Relaxed point defects in Mg2ZnS3 (Cc)

Each is one defect in a periodic cell, named by the atoms that it adds and removes. Nearby atoms may have rearranged, and its site needn't be the most stable one. Unless it was free, the lattice is the bulk crystal's, which may come from another functional.

Li in place of one Mg atom (LiMg15S24Zn8, charge +1), relaxed in r2SCAN:
48
Lattice="-5.6666 5.9173 6.4257 -5.6666 -5.9173 6.4257 7.9747 5.9173 6.4317" pbc="T T T"
Mg -1.077 -0.909 3.114
S -2.32 0.987 3.964
S 1.183 2.875 4.066
Zn -2.266 4.892 6.213
Mg -2.274 -2.927 6.266
Mg -2.339 0.997 6.385
Mg 1.062 3.011 6.523
Zn 4.505 4.928 6.543
S -3.46 -1.018 7.189
S -3.367 3.074 7.18
S 6.704 4.885 7.17
S -0.15 5.009 7.219
S -0.026 0.934 7.316
S 3.372 2.989 7.291
Mg -6.731 -3.045 9.52
Zn -0.542 0.944 9.529
Mg -3.402 -1.036 9.62
Zn -6.67 0.962 9.577
Mg -3.384 3.04 9.613
Mg 0.061 4.919 9.644
Zn 3.431 6.867 9.638
Mg 3.648 3.067 9.712
S -7.672 2.944 10.314
Zn -3.317 6.885 10.318
S -7.678 -1.007 10.354
S -4.474 1.004 10.391
S 2.364 8.806 10.412
S -1.092 2.924 10.457
S 2.347 4.973 10.491
S -1.084 6.912 10.498
S -1.125 -0.971 10.552
S -4.497 4.997 10.58
S -9.369 0.915 12.773
Mg -4.543 1.009 12.824
Mg 2.286 8.893 12.844
Mg -1.159 2.957 12.925
Zn 2.281 4.929 12.854
Li 1.87 1.002 12.989
Zn -4.577 4.906 12.969
Mg -1.073 6.92 12.971
S 1.132 3.076 13.587
S -2.274 0.925 13.715
S -5.703 2.994 13.662
S -2.36 4.971 13.711
S 1.241 6.854 13.678
Mg -5.601 3.006 16.084
Mg -2.026 4.82 16.125
S -2.559 6.887 17.431

Li in place of one Mg atom (LiMg15S24Zn8, charge +2, atomic moments summing to 0.7 μB), relaxed in r2SCAN:
48
Lattice="-5.6666 5.9173 6.4257 -5.6666 -5.9173 6.4257 7.9747 5.9173 6.4317" pbc="T T T"
Mg -1.063 -0.909 3.115
Mg -1.048 2.845 3.136
S -2.326 0.971 3.968
S 1.193 2.876 4.073
Zn -2.235 4.802 6.221
Mg -2.241 -2.854 6.263
Mg -2.337 0.984 6.387
Mg 1.065 3.003 6.527
Zn 4.506 4.936 6.537
S -3.48 -1.016 7.195
S -3.378 3.056 7.178
S 6.715 4.898 7.165
S -0.155 5.01 7.21
S -0.031 0.934 7.308
S 3.373 3.006 7.29
Zn -0.553 0.938 9.514
Mg -3.385 -1.041 9.63
Zn -6.642 0.96 9.588
Mg -3.366 3.037 9.622
Mg 0.043 4.924 9.648
Zn 3.431 6.869 9.641
Mg 3.641 3.138 9.687
S -7.693 -0.997 10.339
S -7.68 2.926 10.297
Zn -3.319 6.877 10.342
S -4.468 0.999 10.39
S 2.348 8.785 10.423
S -1.072 2.917 10.462
S 2.328 4.991 10.511
S -1.089 6.911 10.507
S -1.11 -0.97 10.558
S -4.495 4.985 10.576
S -9.304 0.903 12.662
Mg -4.542 1.014 12.824
Mg 2.276 8.891 12.849
Mg -1.185 2.959 12.921
Zn 2.274 4.951 12.87
Li 1.839 1.025 13.004
Zn -4.584 4.915 12.962
Mg -1.091 6.926 12.974
S 1.117 3.112 13.615
S -2.277 0.921 13.725
S -5.699 2.997 13.658
S -2.371 4.973 13.708
S 1.225 6.859 13.693
Mg -5.615 2.999 16.084
Mg -2.055 4.761 16.097
S -2.521 6.895 17.419

Li in place of one Mg atom (LiMg31S48Zn16, charge -1), relaxed in r2SCAN:
96
Lattice="4.5126 0 -12.8544 -13.6413 0 -0.0059 -6.8207 11.8346 -0.003" pbc="T T T"
Mg -2.302 0.993 -12.851
Mg -12.538 6.904 -12.858
Mg -5.712 6.908 -12.855
Mg -9.118 8.847 -12.857
Mg -5.745 2.894 -12.845
Mg 1.162 2.913 -12.849
Zn -9.142 4.925 -12.834
Zn -2.296 4.957 -12.843
Mg -2.311 8.892 -12.847
Zn -12.549 10.911 -12.832
Zn -5.659 10.869 -12.836
S -10.208 3.029 -12.091
S -3.411 3.032 -12.088
S -6.896 4.928 -12.09
S -0.076 4.91 -12.093
S -13.627 8.94 -12.088
S -6.816 8.94 -12.085
S -10.302 10.837 -12.09
S -3.483 10.85 -12.097
S -6.841 0.917 -11.998
S -0.008 0.921 -11.996
S -3.408 6.847 -12.003
S -10.238 6.853 -11.999
Zn -6.828 0.96 -9.688
Mg -10.238 2.984 -9.696
Mg -3.427 2.99 -9.652
Mg -6.85 4.921 -9.657
Mg -0.016 4.923 -9.655
Mg -13.663 8.919 -9.657
Mg -6.827 8.91 -9.653
Mg -10.254 10.849 -9.653
Mg -3.433 10.858 -9.698
Zn -0.007 0.96 -9.641
Zn -10.247 6.876 -9.644
Zn -3.424 6.886 -9.644
S -4.607 1 -8.867
S 2.205 1.003 -8.863
S -7.934 2.886 -8.867
S -1.119 2.89 -8.867
S -8.023 6.918 -8.873
S -1.2 6.913 -8.872
S -11.351 8.807 -8.868
S -4.522 8.809 -8.865
S -11.362 4.992 -8.786
S -4.545 4.998 -8.785
S -14.779 10.915 -8.787
S -7.954 10.908 -8.786
Mg -11.388 0.992 -6.435
Mg -4.56 0.99 -6.435
Mg -7.969 2.927 -6.442
Mg -1.139 2.922 -6.428
Zn -11.374 4.95 -6.43
Zn -4.551 4.955 -6.425
Mg -14.787 6.906 -6.439
Mg -7.969 6.909 -6.435
Mg -11.374 8.851 -6.434
Mg -4.552 8.854 -6.434
Zn -14.785 10.878 -6.436
Zn -7.957 10.88 -6.424
S -5.661 3.029 -5.651
S -9.152 4.924 -5.656
S -2.331 4.921 -5.657
S -15.884 8.943 -5.656
S -9.066 8.946 -5.656
S -12.568 10.84 -5.654
S -9.083 0.924 -5.569
S -2.267 0.923 -5.579
S -12.476 3.035 -5.647
S -12.487 6.844 -5.575
S -5.667 6.843 -5.573
S -5.741 10.835 -5.65
Zn -9.102 0.962 -3.203
Zn -2.223 0.959 -3.196
Mg -12.529 2.957 -3.192
Mg -5.677 2.99 -3.21
Mg -9.104 4.926 -3.212
Mg -2.272 4.915 -3.208
Zn -12.501 6.873 -3.208
Zn -5.682 6.884 -3.206
Mg -15.918 8.911 -3.215
Mg -9.086 8.924 -3.211
Mg -12.503 10.849 -3.211
Mg -5.711 10.884 -3.19
S -6.877 1.001 -2.443
S -0.058 1 -2.429
S -10.196 2.893 -2.441
S -3.378 2.885 -2.443
S -13.617 5.002 -2.359
S -6.801 4.996 -2.355
S -10.278 6.923 -2.448
S -3.459 6.909 -2.445
S -13.605 8.807 -2.444
S -6.778 8.803 -2.442
S -17.029 10.909 -2.357
S -10.215 10.915 -2.359
Li -13.645 0.996 -0.01

Cu in place of one Zn atom (CuMg32S48Zn15, charge -1), relaxed in r2SCAN:
96
Lattice="4.5126 0 -12.8544 -13.6413 0 -0.0059 -6.8207 11.8346 -0.003" pbc="T T T"
Mg -9.143 1.033 -12.851
Mg -5.745 6.869 -12.854
Mg 1.156 2.931 -12.843
Mg -5.733 2.961 -12.845
Zn -2.299 4.953 -12.844
Mg -12.488 6.895 -12.846
Mg -9.134 8.791 -12.85
Zn -12.532 10.876 -12.847
Zn -5.705 10.87 -12.844
S -10.219 3.032 -12.086
S -3.398 3.019 -12.087
S -6.902 4.915 -12.093
S -0.083 4.918 -12.088
S -13.633 8.941 -12.093
S -6.809 8.946 -12.088
S -10.304 10.833 -12.102
S -3.48 10.835 -12.095
S -6.826 0.921 -11.997
S -0.006 0.922 -11.999
S -10.228 6.819 -11.999
S -3.417 6.842 -12.003
Mg -10.244 2.997 -9.693
Mg -3.431 2.999 -9.653
Mg -6.855 4.93 -9.697
Mg -0.009 4.928 -9.652
Zn -10.249 6.888 -9.692
Mg -13.652 8.903 -9.659
Mg -6.842 8.896 -9.657
Mg -10.254 10.843 -9.664
Mg -3.435 10.854 -9.658
Zn -6.841 0.963 -9.64
Zn -0.016 0.959 -9.639
Zn -3.429 6.879 -9.644
S -4.613 0.997 -8.876
S 2.201 0.997 -8.866
S -7.937 2.886 -8.865
S -1.121 2.891 -8.866
S -8.029 6.916 -8.87
S -1.208 6.913 -8.873
S -11.353 8.822 -8.864
S -4.528 8.814 -8.87
S -11.359 4.998 -8.788
S -4.549 4.999 -8.783
S -14.777 10.903 -8.787
S -7.955 10.907 -8.786
Mg -11.381 0.997 -6.439
Mg -4.559 0.997 -6.439
Mg -7.972 2.93 -6.44
Mg -1.14 2.937 -6.427
Zn -11.377 4.952 -6.436
Zn -4.551 4.954 -6.427
Mg -14.786 6.901 -6.438
Mg -7.977 6.906 -6.443
Mg -11.377 8.844 -6.438
Mg -4.557 8.84 -6.436
Zn -14.784 10.871 -6.427
Zn -7.961 10.872 -6.425
S -12.475 3.025 -5.651
S -5.664 3.029 -5.652
S -9.155 4.921 -5.653
S -2.338 4.923 -5.653
S -15.891 8.943 -5.661
S -9.067 8.95 -5.652
S -12.56 10.845 -5.663
S -5.738 10.837 -5.66
S -9.081 0.92 -5.571
S -2.26 0.925 -5.575
S -12.487 6.843 -5.586
S -5.676 6.837 -5.571
Zn -9.092 0.961 -3.205
Zn -2.271 0.967 -3.204
Mg -12.521 3.027 -3.196
Mg -5.679 2.997 -3.212
Mg -9.117 4.93 -3.21
Mg -2.237 4.929 -3.193
Zn -12.535 6.838 -3.206
Zn -5.677 6.881 -3.206
Mg -15.907 8.896 -3.216
Mg -9.099 8.907 -3.213
Mg -12.509 10.84 -3.218
Mg -5.688 10.851 -3.216
S -10.288 6.924 -2.454
S -6.867 0.998 -2.448
S -0.051 0.994 -2.448
S -10.192 2.879 -2.442
S -3.378 2.888 -2.441
S -13.62 4.998 -2.353
S -6.808 5 -2.359
S -3.467 6.913 -2.441
S -13.602 8.811 -2.446
S -6.786 8.81 -2.443
S -17.027 10.904 -2.363
S -10.21 10.916 -2.357
Mg -6.814 0.985 -0.004
Cu -13.624 4.951 -0.006
Mg -6.81 8.841 -0.003

Cu in place of one Zn atom (CuMg32S48Zn15, charge +1, atomic moments summing to 1.5 μB), relaxed in r2SCAN:
96
Lattice="4.5126 0 -12.8544 -13.6413 0 -0.0059 -6.8207 11.8346 -0.003" pbc="T T T"
Zn -2.309 4.96 -12.854
Zn -12.532 10.879 -12.855
Zn -5.708 10.88 -12.852
Cu -9.061 4.932 -12.815
S -3.408 3.032 -12.08
S -10.248 3.106 -12.137
S -6.909 4.945 -12.106
S -0.096 4.916 -12.072
S -13.615 8.945 -12.082
S -6.805 8.95 -12.074
S -10.315 10.805 -12.086
S -3.489 10.862 -12.084
S -6.84 0.934 -11.996
S -0.019 0.919 -11.99
S -10.226 6.766 -12.011
S -3.402 6.85 -11.986
Zn -6.836 0.958 -9.633
Zn -0.024 0.961 -9.63
Mg -10.249 3.013 -9.649
Mg -3.431 2.984 -9.642
Mg -6.826 4.931 -9.636
Mg -0.051 4.927 -9.635
Zn -10.234 6.854 -9.604
Zn -3.427 6.889 -9.624
Mg -13.667 8.906 -9.645
Mg -6.831 8.923 -9.638
Mg -10.254 10.841 -9.645
Mg -3.432 10.852 -9.642
S -4.62 0.99 -8.875
S 2.203 1.019 -8.885
S -7.943 2.896 -8.895
S -1.126 2.882 -8.861
S -8.02 6.915 -8.884
S -1.209 6.919 -8.856
S -11.348 8.781 -8.879
S -4.528 8.816 -8.864
S -11.385 4.996 -8.782
S -4.536 4.996 -8.783
S -14.776 10.915 -8.786
S -7.96 10.914 -8.779
Mg -11.389 0.999 -6.438
Mg -4.571 0.986 -6.434
Mg -7.969 2.923 -6.447
Mg -1.161 2.918 -6.427
Zn -11.376 4.949 -6.413
Zn -4.556 4.959 -6.417
Mg -14.813 6.909 -6.423
Mg -7.966 6.907 -6.432
Mg -11.379 8.826 -6.422
Mg -4.557 8.846 -6.427
Zn -14.789 10.877 -6.424
Zn -7.968 10.877 -6.42
S -5.665 3.032 -5.667
S -9.157 4.918 -5.674
S -9.069 8.943 -5.659
S -15.892 8.954 -5.655
S -12.567 10.824 -5.669
S -5.747 10.844 -5.666
S -9.093 0.928 -5.575
S -2.276 0.917 -5.565
S -12.494 3.04 -5.641
S -2.335 4.914 -5.643
S -5.674 6.841 -5.564
S -12.512 6.815 -5.538
Zn -9.097 0.96 -3.213
Zn -2.289 0.954 -3.211
Mg -12.502 2.982 -3.204
Mg -5.705 2.989 -3.231
Mg -9.095 4.929 -3.233
Mg -2.317 4.923 -3.206
Zn -12.485 6.905 -3.176
Zn -5.69 6.883 -3.205
Mg -15.929 8.919 -3.224
Mg -9.089 8.918 -3.222
Mg -12.515 10.849 -3.228
Mg -5.696 10.852 -3.227
S -6.884 0.995 -2.443
S -0.068 1.008 -2.446
S -10.199 2.898 -2.444
S -3.397 2.88 -2.449
S -6.808 4.997 -2.358
S -10.277 6.913 -2.438
S -3.467 6.922 -2.443
S -13.617 8.804 -2.438
S -6.786 8.814 -2.438
S -17.044 10.922 -2.357
S -10.222 10.907 -2.353
S -13.644 5.009 -2.278
Mg -13.636 1.002 -0.025
Mg -6.835 0.976 -0.005
Mg -10.213 2.917 -0.014
Mg -3.464 2.928 -0.026
Mg -17.076 6.886 -0.021
Mg -10.192 6.941 -0.004
Mg -13.609 8.83 -0.01
Mg -6.8 8.86 -0.003

Cu in place of one Zn atom (CuMg32S48Zn15, atomic moments summing to 0.8 μB), relaxed in r2SCAN:
96
Lattice="4.5126 0 -12.8544 -13.6413 0 -0.0059 -6.8207 11.8346 -0.003" pbc="T T T"
Mg -9.124 1.033 -12.831
Mg 1.137 2.948 -12.831
Zn -2.307 4.954 -12.845
Zn -12.529 10.868 -12.849
Zn -5.711 10.867 -12.847
S -3.379 3.007 -12.079
S -6.914 4.865 -12.133
S -0.092 4.92 -12.077
S -10.282 6.77 -12.054
S -13.654 8.948 -12.089
S -6.822 8.926 -12.098
S -10.299 10.804 -12.1
S -3.492 10.861 -12.078
S -6.82 0.919 -11.993
S 0.012 0.928 -11.989
S -10.206 3.084 -12.02
S -3.439 6.838 -12.002
Mg -6.856 4.899 -9.692
Zn -10.259 6.835 -9.683
Mg -13.665 8.904 -9.654
Mg -6.848 8.898 -9.661
Mg -10.253 10.835 -9.661
Zn -6.836 0.953 -9.633
Zn -0.015 0.959 -9.627
Mg -10.247 2.983 -9.6
Mg -3.425 2.99 -9.642
Mg -0.038 4.925 -9.64
Zn -3.439 6.874 -9.639
Mg -3.444 10.845 -9.636
S -4.61 0.99 -8.877
S -7.932 2.875 -8.851
S -1.119 2.883 -8.851
S -8.039 6.894 -8.917
S -1.218 6.916 -8.875
S -11.343 8.781 -8.91
S -4.543 8.802 -8.871
S 2.199 0.995 -8.837
S -11.383 4.987 -8.777
S -4.561 4.988 -8.787
S -14.782 10.905 -8.787
S -7.958 10.904 -8.787
Mg -7.977 6.899 -6.469
Mg -11.369 8.846 -6.467
Mg -11.39 0.998 -6.4
Mg -4.554 0.991 -6.435
Mg -7.953 2.925 -6.418
Mg -1.145 2.934 -6.412
Zn -11.378 4.954 -6.418
Zn -4.554 4.957 -6.421
Mg -14.796 6.908 -6.44
Mg -4.565 8.85 -6.432
Zn -14.786 10.871 -6.426
Zn -7.964 10.873 -6.423
S -9.153 4.92 -5.667
S -15.896 8.946 -5.664
S -9.067 8.938 -5.675
S -12.558 10.835 -5.675
S -9.079 0.922 -5.566
S -2.258 0.923 -5.558
S -12.484 3.041 -5.62
S -5.645 3.027 -5.642
S -2.334 4.927 -5.641
S -5.685 6.84 -5.581
S -12.488 6.854 -5.593
S -5.749 10.841 -5.64
Zn -9.076 0.957 -3.207
Zn -2.266 0.971 -3.195
Mg -12.495 3.038 -3.175
Mg -5.656 3.005 -3.203
Mg -9.093 4.933 -3.227
Mg -2.25 4.955 -3.195
Zn -12.486 6.912 -3.24
Zn -5.692 6.885 -3.217
Mg -15.916 8.92 -3.229
Mg -9.084 8.918 -3.233
Mg -12.499 10.857 -3.233
Mg -5.694 10.871 -3.198
S -10.271 6.926 -2.464
S -3.472 6.93 -2.457
S -13.604 8.825 -2.461
S -6.853 1.009 -2.447
S -0.047 1.036 -2.413
S -10.176 2.891 -2.446
S -3.347 2.91 -2.415
S -6.799 4.999 -2.353
S -6.784 8.818 -2.441
S -17.031 10.919 -2.354
S -10.204 10.917 -2.357
S -13.595 5.068 -2.319
Mg -6.799 0.967 -0.006
Mg -10.191 2.905 -0.011
Cu -13.63 4.947 -0.007
Mg -17.096 6.908 -0.029
Mg -10.254 6.871 -0.025
Mg -13.642 8.794 -0.029
Mg -6.838 8.853 -0.004

Sb in place of one S atom (Mg16S23SbZn8, charge +1), relaxed in r2SCAN:
48
Lattice="-5.6666 5.9173 6.4257 -5.6666 -5.9173 6.4257 7.9747 5.9173 6.4317" pbc="T T T"
Mg -0.952 -0.94 3.214
S -2.296 0.957 3.895
S 1.181 2.874 4.077
Zn 4.049 5.046 6.213
Mg -2.377 -2.937 6.253
Mg -2.224 0.822 6.328
Mg -5.468 2.974 6.4
Zn -2.107 4.668 6.354
Mg 1.161 2.849 6.484
S -3.511 -1.04 7.179
S -3.217 2.798 7.205
S 3.512 3.073 7.159
S 0.041 4.855 7.234
S 0.01 0.856 7.267
S -5.915 5.297 7.263
Sb -3.596 6.464 7.425
Mg -6.75 -2.959 9.62
Mg -3.408 -1.043 9.607
Zn -6.741 0.945 9.645
Zn -0.004 1.015 9.578
Mg -3.353 2.929 9.635
Mg 3.487 3.109 9.57
Mg 0.01 4.916 9.659
Zn 3.429 6.9 9.675
Mg 0 8.846 9.705
Zn -3.405 6.79 9.969
S 2.258 1.093 10.197
S -7.839 2.943 10.277
S -4.543 0.948 10.432
S -1.066 2.881 10.444
S 2.333 8.834 10.419
S -7.847 -0.959 10.454
S -1.071 -0.902 10.455
S 2.315 5.03 10.502
S -1.141 6.872 10.521
S -4.459 4.845 10.71
Mg 2.083 1.502 12.498
Mg -4.606 0.986 12.855
Mg -1.206 3.016 12.854
Zn 2.273 5.121 12.856
Mg -1.076 6.886 12.925
Zn -4.581 4.826 13.025
S 1.066 3.271 13.643
S -2.277 0.991 13.719
S -5.806 2.924 13.699
S -2.349 4.95 13.703
S 1.226 7.004 13.726
Mg -2.19 4.942 16.119

Sb in place of one S atom (Mg16S23SbZn8, charge +3), loosely relaxed in r2SCAN:
48
Lattice="-5.6666 5.9173 6.4257 -5.6666 -5.9173 6.4257 7.9747 5.9173 6.4317" pbc="T T T"
Mg -0.963 -0.772 3.054
Mg -1.098 2.986 3.243
S -2.281 1.04 3.989
S 1.177 2.89 4.08
Zn -5.635 -0.977 6.427
Mg -2.335 0.796 6.383
Mg -5.651 2.973 6.425
Mg 1.139 2.97 6.523
Zn -2.139 4.317 6.528
Zn 4.533 4.89 6.559
S 6.806 5.025 7.078
S -3.441 -1.169 7.223
S -0.014 0.912 7.215
S 3.438 3.018 7.25
S -0.104 4.913 7.311
S -3.4 2.721 7.377
Zn -0.468 0.87 9.388
Mg -3.325 -1.072 9.646
Zn -6.556 1.121 9.559
Mg 3.66 3.14 9.653
Mg 0.098 4.872 9.748
Zn 3.479 6.883 9.668
Mg -3.27 2.913 9.805
S -7.631 3.073 10.181
Zn -3.294 6.898 10.33
S 2.411 8.815 10.434
S -4.448 0.913 10.48
S -4.404 4.96 10.534
S 2.39 5.003 10.522
S -1.058 6.903 10.48
S -1.023 -0.966 10.559
S -7.85 -0.679 10.617
S -0.888 2.763 10.616
S 2.719 1.07 10.714
Mg 0.865 1.171 12.289
Sb -9.186 0.626 12.469
Mg -7.736 3.095 12.577
Mg -4.504 0.939 12.892
Zn -4.548 4.902 12.902
Mg -1.003 6.971 12.932
Mg -1.276 3.109 13.082
S -2.187 0.932 13.735
S -5.584 2.985 13.653
S 1.091 3.129 13.7
S -2.371 5.105 13.701
S 1.279 6.845 13.701
Mg -5.551 2.973 16.076
Mg -2.19 4.888 16.082

Sb in place of one S atom (Mg16S23SbZn8, charge +2, atomic moments summing to 0.5 μB), loosely relaxed in r2SCAN:
48
Lattice="-5.6666 5.9173 6.4257 -5.6666 -5.9173 6.4257 7.9747 5.9173 6.4317" pbc="T T T"
Mg -0.992 -0.938 3.104
Mg -1.024 2.868 3.114
S -2.248 0.95 3.934
S 1.244 2.857 4.028
Mg -2.144 -2.666 6.279
Mg -2.314 0.997 6.341
Zn -2.253 4.766 6.309
Mg -5.621 2.922 6.427
Mg 1.1 2.999 6.477
Zn 4.478 4.855 6.576
S 6.75 4.915 7.123
S -3.465 -0.92 7.237
S 0.002 0.919 7.203
S -3.334 2.96 7.259
S 3.391 2.982 7.29
S -0.103 4.942 7.256
Zn -0.485 0.89 9.373
Zn -6.638 0.931 9.639
Zn 3.505 6.855 9.641
Mg -3.338 -1.029 9.657
Mg -3.286 2.938 9.679
Mg 3.642 3.058 9.714
Mg 0.111 4.87 9.668
Mg 0.134 8.886 9.675
S -7.668 2.931 10.318
Zn -3.268 6.857 10.284
S -7.684 -1.026 10.405
S 2.43 8.777 10.433
S -4.449 0.962 10.464
S -0.933 2.793 10.544
S 2.397 4.983 10.497
S -1.035 6.88 10.496
S -1.01 -0.953 10.568
S -4.408 4.938 10.552
S 2.874 0.984 10.861
Mg 0.942 1.054 12.297
Zn 2.309 4.968 12.838
Mg -4.529 0.962 12.879
Zn -4.526 4.898 12.928
Sb -9.419 0.958 13.022
Mg -1.268 3.099 13.013
Mg -1.026 6.946 12.956
S 1.096 3.084 13.576
S -2.195 0.932 13.705
S -5.613 3.007 13.681
S 1.253 6.847 13.732
S -2.365 5.072 13.757
Mg -2.034 4.836 16.161

Sb in place of one S atom (Mg32S47SbZn16, charge -1), relaxed in r2SCAN:
96
Lattice="4.5126 0 -12.8544 -13.6413 0 -0.0059 -6.8207 11.8346 -0.003" pbc="T T T"
Mg -9.105 8.792 -12.856
Mg -2.365 0.979 -12.835
Zn -9.114 4.941 -12.85
Zn -2.268 4.999 -12.835
Zn -5.769 10.87 -12.848
S -10.317 3.081 -12.087
S -3.339 3.084 -12.072
S -0.072 4.918 -12.071
S -6.9 5.026 -12.087
S -13.614 8.841 -12.089
S -6.824 8.946 -12.072
S -10.239 10.765 -12.078
S -3.574 10.799 -12.1
S -0.045 0.923 -11.996
Sb -6.864 0.966 -12.029
S -10.236 6.818 -11.992
S -3.403 6.868 -11.996
Mg -10.22 2.984 -9.652
Mg -13.656 8.919 -9.659
Mg -3.391 10.856 -9.662
Zn -0.008 0.959 -9.637
Mg -3.442 2.973 -9.637
Mg -6.848 4.911 -9.648
Mg -0.012 4.923 -9.64
Zn -10.245 6.886 -9.635
Zn -3.423 6.883 -9.635
Mg -6.826 8.914 -9.644
Mg -10.259 10.849 -9.646
Zn -6.827 0.965 -9.526
S 2.217 0.993 -8.88
S -1.114 2.887 -8.871
S -8.018 6.924 -8.882
S -1.199 6.905 -8.875
S -11.351 8.808 -8.857
S -4.518 8.816 -8.87
S -4.565 0.989 -8.772
S -7.957 2.932 -8.766
S -11.355 4.995 -8.786
S -4.543 4.995 -8.783
S -7.944 10.913 -8.783
S -14.778 10.872 -8.692
Mg -14.778 6.879 -6.451
Mg -7.953 6.932 -6.453
Mg -11.36 0.99 -6.446
Mg -4.563 0.989 -6.372
Mg -7.976 2.948 -6.366
Mg -1.127 2.917 -6.441
Zn -11.366 4.955 -6.433
Zn -4.554 4.953 -6.424
Mg -4.544 8.848 -6.439
Mg -11.371 8.852 -6.425
Zn -14.797 10.827 -6.375
Zn -7.942 10.878 -6.43
S -12.463 3.025 -5.66
S -2.326 4.899 -5.663
S -9.15 4.97 -5.668
S -9.057 8.958 -5.657
S -5.725 10.842 -5.663
S -9.073 0.911 -5.56
S -2.253 0.921 -5.586
S -5.657 3.04 -5.615
S -12.483 6.837 -5.574
S -5.662 6.845 -5.573
S -15.89 8.885 -5.649
S -12.567 10.826 -5.62
Zn -9.089 0.955 -3.199
Zn -2.293 0.952 -3.246
Mg -12.478 2.975 -3.211
Mg -5.698 2.995 -3.185
Mg -2.26 4.893 -3.225
Mg -9.07 4.982 -3.249
Zn -12.479 6.865 -3.213
Zn -5.666 6.883 -3.211
Mg -15.893 8.851 -3.233
Mg -9.075 8.936 -3.223
Mg -12.529 10.832 -3.189
Mg -5.653 10.851 -3.211
S -0.09 0.991 -2.522
S -10.145 2.943 -2.527
S -3.445 6.871 -2.452
S -6.872 0.995 -2.422
S -3.385 2.875 -2.443
S -13.603 4.981 -2.364
S -10.261 6.944 -2.45
S -13.595 8.772 -2.437
S -6.767 8.815 -2.446
S -16.978 10.855 -2.434
S -10.227 10.915 -2.36
S -6.79 5.018 -2.348
Mg -13.854 1.003 -0.089
Mg -10.134 3.113 -0.084
Mg -3.466 2.925 -0.007
Mg -17.026 6.856 -0.019
Mg -10.203 6.965 -0.01
Mg -6.782 8.873 -0.004
Zn -16.995 10.789 -0.032

Sb in place of one S atom (Mg32S47SbZn16, atomic moments summing to 0.5 μB), relaxed in r2SCAN:
96
Lattice="4.5126 0 -12.8544 -13.6413 0 -0.0059 -6.8207 11.8346 -0.003" pbc="T T T"
Mg -9.067 8.799 -12.856
Mg -2.332 0.976 -12.84
Zn -2.319 4.956 -12.844
Zn -5.694 10.888 -12.846
S -3.451 3.026 -12.08
S -10.316 3.112 -12.073
S -0.12 4.903 -12.079
S -6.929 5.011 -12.071
S -13.608 8.86 -12.088
S -6.772 8.968 -12.073
S -10.214 10.772 -12.073
S -3.453 10.872 -12.109
Sb -6.845 0.854 -11.96
S -0.02 0.92 -11.994
S -10.243 6.836 -12.001
S -3.41 6.85 -11.994
Zn -0.004 0.963 -9.633
Mg -10.228 2.991 -9.633
Mg -3.448 2.982 -9.627
Mg -6.849 4.924 -9.621
Mg -0.02 4.918 -9.642
Zn -10.248 6.881 -9.636
Zn -3.42 6.882 -9.63
Mg -13.654 8.902 -9.644
Mg -6.822 8.918 -9.637
Mg -10.248 10.838 -9.632
Mg -3.397 10.859 -9.65
Zn -6.821 0.96 -9.421
S 2.219 0.997 -8.876
S -1.126 2.884 -8.882
S -8.024 6.929 -8.878
S -1.201 6.899 -8.87
S -11.35 8.804 -8.856
S -4.511 8.819 -8.873
S -4.562 0.989 -8.773
S -7.954 2.928 -8.766
S -11.36 4.996 -8.788
S -4.545 4.996 -8.78
S -7.939 10.918 -8.781
S -14.779 10.868 -8.686
Mg -1.137 2.917 -6.452
Mg -11.363 0.98 -6.443
Mg -4.563 0.985 -6.363
Mg -7.969 2.939 -6.357
Zn -11.37 4.96 -6.435
Zn -4.552 4.95 -6.418
Mg -14.78 6.872 -6.444
Mg -7.959 6.929 -6.444
Mg -11.372 8.847 -6.42
Mg -4.546 8.832 -6.437
Zn -14.792 10.821 -6.351
Zn -7.941 10.876 -6.428
S -12.468 3.023 -5.688
S -2.328 4.893 -5.659
S -9.154 4.955 -5.673
S -9.058 8.958 -5.651
S -5.723 10.83 -5.661
S -9.078 0.905 -5.551
S -2.25 0.92 -5.589
S -5.652 3.035 -5.613
S -12.485 6.835 -5.568
S -5.667 6.834 -5.565
S -15.89 8.884 -5.647
S -12.561 10.824 -5.611
Zn -2.294 0.95 -3.262
Mg -12.493 2.994 -3.265
Mg -9.074 4.967 -3.258
Zn -9.064 0.922 -3.2
Mg -5.684 2.987 -3.187
Mg -2.266 4.891 -3.228
Zn -12.477 6.868 -3.215
Zn -5.675 6.869 -3.207
Mg -15.881 8.827 -3.232
Mg -9.078 8.917 -3.223
Mg -12.506 10.83 -3.181
Mg -5.65 10.826 -3.221
S -0.067 0.996 -2.564
S -10.169 2.91 -2.546
S -6.86 0.991 -2.418
S -3.373 2.87 -2.434
S -13.605 4.982 -2.373
S -10.262 6.923 -2.442
S -3.456 6.86 -2.447
S -13.582 8.775 -2.432
S -6.771 8.805 -2.443
S -16.973 10.835 -2.435
S -10.196 10.911 -2.352
S -6.802 4.992 -2.347
Mg -13.887 1.122 -0.179
Mg -10.2 3.19 -0.166
Zn -16.914 10.712 -0.07
Mg -3.469 2.933 -0.003
Zn -13.65 4.974 -0.02
Mg -17.045 6.842 -0.018
Mg -10.205 6.956 -0.005
Mg -6.783 8.851 -0.008
